Relaxed point defects in Li7Ag2As3 (Cc)

Each is one defect in a periodic cell, named by the atoms that it adds and removes. Nearby atoms may have rearranged, and its site needn't be the most stable one. Unless it was free, the lattice is the bulk crystal's, which may come from another functional.

One interstitial H atom (Ag12As18HLi42, charge +1), relaxed in HSE06:
73
Lattice="1.2653 -6.5695 7.1574 -1.2653 -6.5695 -7.1574 10.1137 0 -7.17" pbc="T T T"
Li 8.863 -7.649 -11.791
Li 7.617 -5.53 -10.776
As 6.383 -7.552 -9.804
Li 8.916 -7.769 -9.033
Li 8.864 -3.236 -8.994
Li 4.972 -5.473 -8.856
Li 7.653 -5.496 -8.231
Li 7.293 -9.739 -8.116
Li 3.791 -7.657 -7.904
Ag 9.8 -9.941 -7.259
Li 6.345 -7.561 -7.215
Ag 6.329 -3.386 -7.156
Ag 2.485 -5.452 -7.089
Ag 10.119 -5.484 -7.104
As 5.128 -9.684 -6.367
As 1.205 -7.698 -6.305
As 8.788 -7.687 -6.3
As 8.94 -3.123 -6.342
As 8.917 -12.161 -6.186
As 5.074 -5.579 -6.216
Li 7.523 -9.943 -5.408
Li 0.111 -5.495 -5.368
Li 7.704 -5.422 -5.441
Li 3.693 -7.719 -5.29
Li 3.934 -3.425 -5.307
Li 7.511 -1.149 -5.284
Li 6.313 -7.652 -4.631
Li 2.455 -9.936 -4.51
Li 9.95 -9.923 -4.47
Li 6.39 -3.375 -4.456
Li 6.358 -12.095 -4.289
Li 2.604 -5.529 -4.276
Li 10.198 -5.498 -4.33
Li 5.106 -5.513 -3.651
Ag 5.042 -9.826 -3.615
Ag 8.91 -3.251 -3.605
Ag 1.211 -3.242 -3.604
Ag 1.245 -7.702 -3.512
Ag 8.801 -7.662 -3.519
Ag 5.044 -1.172 -3.53
As 3.791 -3.426 -2.75
As 3.754 -12.038 -2.738
As 0.094 -9.995 -2.722
As 7.635 -9.974 -2.743
As 3.873 -7.528 -2.658
As -0.063 -5.454 -2.724
As 7.514 -5.401 -2.73
Li 2.581 -9.807 -1.884
Li 6.421 -7.729 -1.879
Li 6.237 -3.179 -1.856
Li 2.596 -1.176 -1.856
Li 2.413 -5.488 -1.675
Li 9.968 -5.463 -1.714
Li 1.242 -12.072 -1.08
Li 5.16 -5.428 -1.12
Li 5.078 -9.775 -0.919
Li 1.196 -3.22 -0.884
Li 1.231 -7.761 -0.754
Li 8.902 -7.737 -0.766
Li 3.848 -7.433 -0.139
Li 0.051 -1.034 -0.053
Ag 3.774 -3.367 -0.028
Ag 7.611 -5.487 0.077
As 2.557 -9.666 0.793
As 6.274 -7.698 0.836
H 4.007 -8.967 0.867
As 2.561 -5.558 0.982
Li 5.173 -5.389 1.7
Li 1.249 -3.358 1.771
Li 1.158 -7.675 1.903
Li 3.845 -7.591 2.561
Li 2.588 -5.524 3.541
As 1.31 -7.527 4.527

One interstitial H atom (Ag12As18HLi42, atomic moments summing to 0.5 μB), relaxed in HSE06:
73
Lattice="1.2653 -6.5695 7.1574 -1.2653 -6.5695 -7.1574 10.1137 0 -7.17" pbc="T T T"
Li 8.944 -7.627 -11.768
Li 7.624 -5.521 -10.777
As 6.351 -7.515 -9.793
Li 8.921 -7.752 -9.028
Li 8.85 -3.252 -8.951
Li 4.938 -5.46 -8.835
Li 7.619 -5.525 -8.212
Li 7.549 -9.768 -7.979
Li 3.778 -7.713 -7.931
Li 6.333 -7.586 -7.218
Ag 6.32 -3.361 -7.155
Li 10.043 -1.006 -7.21
Ag 10.108 -5.416 -7.109
Ag 2.53 -5.48 -7.028
As 8.779 -7.696 -6.384
As 5.134 -9.682 -6.315
As 8.928 -3.105 -6.308
As 8.874 -12.122 -6.18
As 5.093 -5.559 -6.174
As 1.22 -7.681 -6.137
Li 7.563 -9.907 -5.357
Li 0.105 -5.358 -5.401
Li 7.678 -5.428 -5.446
Li 3.789 -3.365 -5.328
Li 7.51 -1.124 -5.304
Li 3.723 -7.709 -5.246
Li 6.254 -7.63 -4.633
Li 6.314 -3.358 -4.463
Li 2.444 -9.926 -4.366
Li 10.031 -9.904 -4.431
Li 6.391 -12.072 -4.313
Li 10.109 -5.49 -4.326
Li 2.565 -5.513 -4.236
Ag 8.718 -7.681 -3.633
Li 5.096 -5.487 -3.605
Ag 1.246 -3.211 -3.585
Ag 5.025 -1.136 -3.553
Ag 5.042 -9.836 -3.547
Ag 8.854 -3.209 -3.549
Ag 1.284 -7.689 -3.329
As 3.707 -12.034 -2.692
As 0.055 -9.982 -2.714
As 7.629 -9.983 -2.721
As -0.059 -5.435 -2.72
As 7.517 -5.422 -2.73
As 3.827 -3.408 -2.667
As 3.884 -7.516 -2.616
Li 2.632 -1.19 -2.113
Li 6.387 -7.743 -1.861
Li 6.348 -3.216 -1.806
Li 2.51 -9.832 -1.743
Li 10.01 -5.439 -1.69
Li 2.396 -5.439 -1.63
Li 1.349 -12.254 -1.059
Li 5.094 -5.464 -1.046
Li 8.841 -7.697 -0.862
Li 1.23 -3.029 -0.884
Li 4.989 -9.767 -0.819
H 1.582 -1.119 -0.744
Li 1.245 -7.696 -0.643
Li 3.829 -7.564 -0.093
Ag 0.034 -9.992 0.013
Ag 7.577 -5.476 0.067
Ag 3.768 -3.354 0.083
As 2.634 -9.658 0.846
As 6.251 -7.694 0.851
As 2.558 -5.581 0.984
Li 5.164 -5.387 1.745
Li 1.247 -3.39 1.798
Li 1.118 -7.701 1.885
Li 3.802 -7.622 2.383
Li 2.519 -5.545 3.54
As 1.166 -7.544 4.464

One interstitial H atom (Ag12As18HLi42, charge -1), relaxed in HSE06:
73
Lattice="1.2653 -6.5695 7.1574 -1.2653 -6.5695 -7.1574 10.1137 0 -7.17" pbc="T T T"
Li 9.031 -7.809 -11.775
Li 7.663 -5.538 -10.83
As 6.287 -7.393 -9.747
Li 8.809 -7.644 -8.995
Li 4.937 -5.327 -8.821
Li 9.624 -3.137 -8.643
Li 7.667 -5.163 -8.309
Li 3.637 -7.459 -7.974
Li 7.462 -9.709 -7.912
Li 6.301 -7.46 -7.197
Ag 10.024 -5.544 -7.084
Ag 2.444 -5.287 -7.129
Ag 6.211 -3.274 -7.131
Ag 10.017 -10.047 -7.018
As 5.233 -9.686 -6.312
As 8.734 -7.746 -6.311
As 8.906 -12.288 -6.212
As 5.009 -5.499 -6.169
As 8.783 -3.181 -6.166
As 1.347 -7.545 -6.108
Li 7.595 -5.491 -5.425
Li 0.041 -5.345 -5.393
Li 7.622 -10.055 -5.335
Li 3.786 -7.732 -5.272
Li 3.724 -3.273 -5.346
Li 7.471 -1.162 -5.257
Li 2.249 -9.833 -4.498
Li 6.315 -7.835 -4.544
Li 6.251 -3.442 -4.466
Li 2.564 -5.515 -4.439
Li 10.153 -5.086 -4.418
Li 6.351 -12.199 -4.298
Li 10 -9.723 -4.128
Ag 1.24 -3.189 -3.726
Ag 5.05 -9.994 -3.564
Ag 8.769 -7.451 -3.575
Li 5.075 -5.567 -3.611
Ag 4.958 -1.203 -3.509
Ag 1.328 -7.659 -3.376
Ag 8.725 -3.097 -3.418
As 3.63 -12.1 -2.709
As -0.004 -9.874 -2.654
As 7.695 -9.892 -2.718
As -0.007 -5.423 -2.703
As 7.458 -5.342 -2.675
As 3.804 -3.497 -2.702
As 4.008 -7.671 -2.631
Li 2.525 -9.827 -1.818
Li 6.505 -7.687 -1.784
Li 2.58 -5.95 -1.782
Li 6.285 -3.105 -1.78
Li 9.949 -5.411 -1.717
Li 2.247 -1.584 -1.596
Li 1.781 -4.052 -1.257
Li 1.242 -12.098 -1.086
Li 5.165 -5.443 -1.034
Li 4.953 -9.601 -0.863
Li 9.064 -7.83 -0.844
Li 1.061 -7.892 -0.676
H 1.046 -2.696 -0.723
Li 3.801 -7.526 0.006
Li 0.179 -1.166 -0.046
Ag 7.643 -5.546 0.088
Ag 3.959 -3.242 0.06
As 2.551 -9.574 0.802
As 6.199 -7.643 0.905
As 2.562 -5.48 0.895
Li 1.252 -3.218 0.978
Li 5.141 -5.339 1.755
Li 1.092 -7.574 1.882
Li 3.716 -7.477 2.684
Li 2.467 -5.404 3.515
As 1.234 -7.412 4.44
